Computed properties of Ti3Ru4Ir (R-3m)

Ti3Ru4Ir was derived from Ti3Ru4Al (R-3m; itself a constructed crystal) by replacing Al by Ir.

Method
r2SCAN: meta-GGA DFT (our DFT code), gave the structure
HSE06: hybrid DFT (our DFT code), at the r2SCAN geometry
PBEsol: plane-wave DFT (our DFT code), relaxed for itself

Computing times, on virtual CPUs of a shared AMD EPYC server
Method | k-points | One run
r2SCAN (our DFT code) | 9×9×9 | 68 s on 1 CPU
PBEsol (our DFT code) | 9×9×9 | 40 s on 1 CPU
OFR2 (VASP) | 9×9×9 | not given
SCAN (VASP) | 9×9×9 | not given
HSE06 (our DFT code) | 7×7×7 | 56 s on 6 CPUs
One run is the wall time to compute the 8-atom cell from scratch, at fixed geometry with those k-points, plus any analysis of its bands, orbitals and charges, which differs between methods.

A machine-learned potential finds that this structure, once disturbed, distorts and gains at least 13 meV per atom. HSE06 tends to make a metal's bands too wide and its moments too large, so a GGA is often nearer to measurement. The density of states is a broadened average over interpolated bands, and can be 20% or more from the value at the Fermi level itself.

Properties
Property | Method and value
Formation energy (eV/atom) | r2SCAN gives −0.523, PBEsol gives −0.453
Volume per atom (Å³) | r2SCAN gives 14.33, PBEsol gives 14.09
Bulk modulus (GPa) | PBEsol gives 252
Density of states at E_F (states/eV per atom) | r2SCAN gives 0.73, HSE06 gives 0.46, PBEsol gives 0.79
Shear modulus (GPa) | PBEsol gives 81
Debye temperature from elasticity (K) | PBEsol gives 378

It has no band gap in r2SCAN, and the states at the Fermi level are mainly Ru d and Ir d. It has none in HSE06 either. The machine-learned potential PET-MAD-S 1.6 disagrees on the shear modulus, giving 58 GPa.

Stability
At 0 K, PBEsol finds no imaginary vibration at the zone centre, though the machine-learned potential PET-MAD-S 1.6 finds it unstable, with imaginary vibration in a supercell of 32 atoms (down to 79i cm⁻¹).

Structure
The crystal is trigonal (R-3m). Its primitive cell in POSCAR format:
Ti3Ru4Ir
1.0
2.1466 3.7181 0
-2.1466 3.7181 0
0 -2.4787 7.1796
Ir Ti Ru
1 3 4
Direct
0.5 0.5 0.5
0 0 0
0.2419 0.2419 0.7257
0.7581 0.7581 0.2743
0.1149 0.1149 0.3448
0.8851 0.8851 0.6552
0.3743 0.3743 0.1229
0.6257 0.6257 0.8771